Relaxed structures from a DFT study of Zn substituting for Al at the Σ3 (112)[1-10] symmetric tilt grain boundary in CsCl-type RuAl

They can include metastable forms and reference structures, such as a clean host or a free molecule. Learned potentials proposed many of the starting structures, and made any amorphous part.

A bicrystal and its third vector (Al87Ru88Zn), relaxed in r2SCAN:
176
Lattice="8.4373 5.1668 -0.0009 -8.4373 5.1668 -0.0009 0 -0.0046 27.0627" pbc="T T T"
Al 1.053 0.949 -0.001
Ru -3.165 3.513 0.001
Ru 1.054 3.514 0
Ru 5.272 3.514 0
Al -3.165 6.115 -0.001
Al 1.054 6.116 -0.001
Al 5.272 6.116 0
Ru 1.054 8.68 0
Ru -5.274 5.132 1.256
Ru -1.055 5.132 1.256
Ru 3.163 5.132 1.255
Ru 7.382 5.132 1.256
Al -1.056 2.569 1.362
Al 3.163 2.569 1.362
Al -1.055 7.736 1.362
Al 3.163 7.736 1.361
Ru 1.053 1.677 2.455
Al -3.165 4.268 2.52
Al 1.054 4.266 2.518
Al 5.272 4.267 2.518
Ru -3.165 6.844 2.455
Ru 1.054 6.844 2.455
Ru 5.272 6.845 2.456
Al 1.054 9.433 2.518
Al -1.056 0.875 3.746
Ru -5.274 3.452 3.737
Ru -1.056 3.452 3.737
Ru 3.163 3.452 3.737
Al -5.274 6.041 3.744
Al -1.056 6.041 3.745
Al 3.164 6.041 3.745
Ru -1.056 8.619 3.737
Al -3.165 2.569 4.922
Al 1.054 2.57 4.92
Ru -7.384 5.161 4.932
Ru -3.165 5.161 4.935
Ru 1.054 5.161 4.931
Ru 5.272 5.159 4.934
Al -3.165 7.735 4.92
Al 1.054 7.737 4.92
Ru -1.055 1.736 6.168
Al -5.275 4.321 6.168
Al -1.055 4.321 6.168
Al 3.163 4.32 6.169
Ru -5.273 6.903 6.167
Ru -1.056 6.903 6.168
Ru 3.163 6.902 6.167
Al -1.055 9.487 6.169
Al 1.054 0.849 7.363
Ru -3.165 3.435 7.366
Ru 1.053 3.434 7.365
Ru 5.272 3.432 7.367
Al -3.165 6.02 7.376
Al 1.053 6.016 7.363
Al 5.272 6.017 7.364
Ru 1.055 8.601 7.365
Al -1.057 2.601 8.611
Al 3.165 2.6 8.613
Ru -5.275 5.176 8.598
Ru -1.055 5.176 8.599
Ru 3.162 5.177 8.601
Ru 7.383 5.177 8.601
Al -1.058 7.767 8.613
Al 3.164 7.768 8.61
Ru 1.052 1.72 9.793
Al -3.165 4.298 9.785
Al 1.053 4.295 9.784
Al 5.272 4.295 9.789
Ru -3.165 6.888 9.814
Ru 1.056 6.886 9.793
Ru 5.272 6.888 9.797
Al 1.054 9.462 9.784
Al -1.056 0.904 11.013
Al -5.279 6.07 11.011
Al -1.051 6.07 11.012
Al 3.163 6.071 11.012
Ru -5.273 3.492 11.077
Ru -1.057 3.492 11.077
Ru 3.162 3.495 11.076
Ru -1.054 8.661 11.076
Al -3.165 2.606 12.174
Al 1.052 2.599 12.166
Al 1.055 7.765 12.166
Ru -7.389 5.2 12.27
Ru -3.165 5.206 12.273
Ru 1.059 5.2 12.271
Ru 5.272 5.215 12.272
Zn -3.165 7.783 12.253
Ru -1.055 1.651 13.531
Al -5.277 4.213 13.531
Al -1.053 4.212 13.531
Al 3.161 4.213 13.532
Ru -5.292 6.806 13.531
Ru -1.038 6.806 13.532
Ru 3.163 6.817 13.53
Al -1.054 9.38 13.532
Ru -7.384 5.201 14.78
Ru -3.165 5.191 14.784
Ru 1.054 5.201 14.781
Ru 5.272 5.2 14.78
Al -3.165 2.59 14.895
Al 1.056 2.595 14.893
Al -3.165 7.756 14.883
Al 1.052 7.762 14.893
Al -1.055 0.894 16.048
Ru -5.273 3.484 15.985
Ru -1.057 3.484 15.985
Ru 3.166 3.483 15.985
Al -5.274 6.061 16.045
Al -1.056 6.061 16.045
Al 3.163 6.06 16.047
Ru -1.059 8.649 15.985
Ru 1.054 1.709 17.266
Al -3.165 4.287 17.278
Al 1.054 4.287 17.271
Al 5.272 4.287 17.275
Ru -3.165 6.875 17.263
Ru 1.054 6.876 17.266
Ru 5.272 6.875 17.266
Al 1.053 9.454 17.271
Al 3.163 7.758 18.45
Al -1.056 2.591 18.451
Al 3.164 2.591 18.45
Ru -5.275 5.167 18.459
Ru -1.055 5.167 18.46
Ru 3.162 5.167 18.46
Ru 7.383 5.167 18.46
Al -1.056 7.758 18.45
Al 1.054 0.84 19.699
Ru -3.165 3.424 19.698
Ru 1.054 3.425 19.695
Ru 5.272 3.424 19.697
Al -3.165 6.007 19.697
Al 1.054 6.007 19.699
Al 5.272 6.006 19.697
Ru 1.054 8.592 19.695
Ru -1.056 1.728 20.895
Al -5.274 4.313 20.894
Al -1.055 4.313 20.894
Al 3.163 4.313 20.893
Ru -5.274 6.895 20.894
Ru -1.056 6.895 20.895
Ru 3.164 6.895 20.894
Al -1.055 9.479 20.893
Al -3.165 2.561 22.143
Al 1.053 2.561 22.14
Ru -7.383 5.152 22.131
Ru -3.165 5.153 22.131
Ru 1.054 5.152 22.13
Ru 5.272 5.153 22.131
Al -3.165 7.728 22.141
Al 1.054 7.728 22.14
Al -1.056 0.866 23.318
Ru -5.274 3.444 23.326
Ru -1.056 3.444 23.326
Ru 3.163 3.444 23.325
Al -5.274 6.033 23.316
Al -1.055 6.033 23.317
Al 3.163 6.033 23.317
Ru -1.055 8.61 23.325
Al -3.165 4.258 24.546
Al 1.054 4.258 24.545
Al 5.272 4.257 24.545
Al 1.054 9.425 24.545
Ru 1.053 1.669 24.606
Ru -3.165 6.835 24.606
Ru 1.054 6.836 24.606
Ru 5.272 6.835 24.607
Al -1.056 2.561 25.701
Al 3.163 2.561 25.7
Al -1.055 7.727 25.7
Al 3.163 7.728 25.7
Ru -5.274 5.123 25.808
Ru -1.056 5.123 25.808
Ru 3.164 5.123 25.807
Ru 7.381 5.123 25.808

A bicrystal and its third vector (Al43Ru44Zn), relaxed in r2SCAN:
88
Lattice="4.2186 5.1668 -0.0006 -4.2186 5.1668 -0.0006 0 -0.0031 27.0498" pbc="T T T"
Ru 1.055 3.516 0.002
Al -3.165 6.118 0
Al 1.055 6.118 0.002
Ru 1.054 8.682 0.002
Ru -1.055 5.137 1.258
Ru 3.164 5.136 1.257
Al -1.055 2.573 1.363
Al -1.055 7.74 1.362
Ru 1.055 1.679 2.456
Al -3.164 4.268 2.52
Al 1.055 4.267 2.517
Ru 1.054 6.845 2.457
Ru -1.055 3.453 3.739
Al -1.055 6.043 3.746
Al 3.164 6.043 3.747
Ru -1.055 8.62 3.738
Al 1.054 2.568 4.92
Ru -3.164 5.16 4.934
Ru 1.054 5.158 4.931
Al 1.054 7.735 4.921
Ru -1.054 1.736 6.17
Al -1.056 4.321 6.17
Al 3.165 4.321 6.169
Ru -1.056 6.902 6.169
Ru 1.054 3.433 7.363
Al -3.164 6.02 7.374
Al 1.054 6.014 7.361
Ru 1.054 8.599 7.366
Al -1.049 2.601 8.612
Ru -1.055 5.178 8.599
Ru 3.164 5.178 8.599
Al -1.06 7.768 8.611
Ru 1.054 1.721 9.814
Al -3.164 4.294 9.78
Al 1.054 4.293 9.783
Ru 1.054 6.888 9.789
Al -1.051 6.071 11.009
Al 3.16 6.071 11.01
Ru -1.054 3.493 11.075
Ru -1.055 8.66 11.074
Al 1.054 7.765 12.163
Zn 1.054 2.606 12.252
Ru -3.164 5.192 12.262
Ru 1.054 5.206 12.265
Ru -1.071 1.636 13.53
Al -1.057 4.206 13.529
Al 3.165 4.206 13.529
Ru -1.039 6.802 13.529
Ru -3.164 5.196 14.772
Ru 1.054 5.204 14.768
Al 1.054 2.596 14.878
Al 1.054 7.758 14.886
Ru -1.056 3.482 15.98
Al -1.054 6.06 16.038
Al 3.163 6.06 16.039
Ru -1.054 8.649 15.978
Ru 1.054 1.709 17.255
Al -3.164 4.288 17.267
Al 1.054 4.288 17.261
Ru 1.054 6.877 17.262
Al -1.054 2.593 18.443
Al -1.056 7.76 18.441
Ru -1.054 5.169 18.451
Ru 3.163 5.169 18.451
Ru 1.054 3.426 19.686
Al -3.164 6.008 19.689
Al 1.054 6.007 19.692
Ru 1.054 8.592 19.688
Ru -1.055 1.731 20.886
Al -1.055 4.316 20.884
Al 3.164 4.316 20.883
Ru -1.055 6.898 20.885
Al 1.054 2.564 22.132
Ru -3.164 5.155 22.123
Ru 1.054 5.155 22.123
Al 1.054 7.731 22.133
Ru -1.055 3.448 23.316
Al -1.055 6.037 23.308
Al 3.164 6.037 23.309
Ru -1.055 8.615 23.315
Al -3.164 4.262 24.537
Al 1.054 4.262 24.536
Ru 1.054 1.673 24.596
Ru 1.054 6.84 24.597
Al -1.055 2.566 25.692
Al -1.055 7.733 25.69
Ru -1.055 5.129 25.798
Ru 3.164 5.129 25.798

A bicrystal and its third vector (Al21Ru22Zn), relaxed in r2SCAN:
44
Lattice="4.2186 0 0 0 5.1668 -0.003 0 -0.0158 27.0406" pbc="T T T"
Al 1.055 0.948 -0.001
Ru 1.055 3.513 0.003
Ru 3.164 5.134 1.257
Al 3.164 2.57 1.359
Ru 1.055 1.677 2.455
Al 1.055 4.267 2.519
Al 3.164 0.874 3.746
Ru 3.164 3.45 3.737
Al 1.054 2.565 4.919
Ru 1.054 5.156 4.934
Ru 3.164 1.733 6.169
Al 3.164 4.318 6.167
Al 1.054 0.852 7.371
Ru 1.054 3.433 7.362
Ru 3.164 0.014 8.595
Al 3.164 2.603 8.611
Ru 1.054 1.724 9.804
Al 1.054 4.292 9.773
Al 3.164 0.909 11.005
Ru 3.164 3.5 11.071
Zn 1.054 2.596 12.244
Ru 1.054 0.022 12.251
Ru 3.164 1.611 13.529
Al 3.164 4.187 13.527
Ru 1.054 0.018 14.757
Al 1.054 2.575 14.869
Al 3.164 0.87 16.028
Ru 3.164 3.46 15.971
Ru 1.054 1.689 17.248
Al 1.055 4.267 17.252
Al 3.164 2.571 18.432
Ru 3.164 5.148 18.439
Al 1.055 0.82 19.68
Ru 1.055 3.405 19.677
Ru 3.164 1.71 20.875
Al 3.164 4.294 20.873
Al 1.055 2.543 22.122
Ru 1.055 5.134 22.111
Al 3.164 0.85 23.298
Ru 3.164 3.427 23.305
Al 1.055 4.241 24.527
Ru 1.055 1.652 24.586
Al 3.164 2.546 25.682
Ru 3.164 5.108 25.786
